Relaxed crystal structures

Mg5Au3 (I4/mcm), relaxed in r2SCAN:
{"group": "I4/mcm", "cell": {"a": 10.586, "c": 5.344}, "sites": [["Mg", "4b", 0, 0.5, 0.25], ["Mg", "16k", 0.0806, 0.2204, 0], ["Au", "4a", 0, 0, 0.25], ["Au", "8h", 0.1615, 0.6615, 0]]}

BaMg12Au6 (R-3m), relaxed in r2SCAN:
{"group": "R-3m", "cell": {"a": 12.332, "c": 9.698}, "sites": [["Ba", "3a", 0, 0, 0], ["Mg", "18g", 0.3762, 0, 0.5], ["Mg", "18h", 0.0905, 0.9095, 0.3517], ["Au", "18h", 0.146, 0.854, 0.607]]}

Mg2AuGa (P21/m), relaxed in r2SCAN:
{"group": "P2_1/m", "cell": {"a": 5.455, "b": 4.368, "c": 6.528, "beta": 107.41}, "sites": [["Mg", "2e", 0.1543, 0.25, 0.4217], ["Mg", "2e", 0.2129, 0.25, 0.9214], ["Au", "2e", 0.6275, 0.25, 0.3071], ["Ga", "2e", 0.6641, 0.25, 0.7661]]}

Mg3Au2Cd (P-3m1), relaxed in r2SCAN:
{"group": "P-3m1", "cell": {"a": 4.699, "c": 5.815}, "sites": [["Cd", "1a", 0, 0, 0], ["Au", "2d", "1/3", "2/3", 0.2753], ["Mg", "1b", 0, 0, 0.5], ["Mg", "2d", "1/3", "2/3", 0.7775]]}

Mg5Au2 (P63/mmc), relaxed in r2SCAN:
{"group": "P6_3/mmc", "cell": {"a": 8.671, "c": 8.51}, "sites": [["Au", "2d", "1/3", "2/3", 0.75], ["Au", "6h", 0.1258, 0.2516, 0.25], ["Mg", "2a", 0, 0, 0], ["Mg", "6h", 0.4654, 0.9308, 0.25], ["Mg", "12k", 0.1945, 0.389, 0.9406]]}

Mg2AuGa (Fm-3m), relaxed in r2SCAN:
{"group": "Fm-3m", "cell": {"a": 6.59}, "sites": [["Au", "4a", 0, 0, 0], ["Ga", "4b", 0.5, 0.5, 0.5], ["Mg", "8c", 0.25, 0.25, 0.25]]}
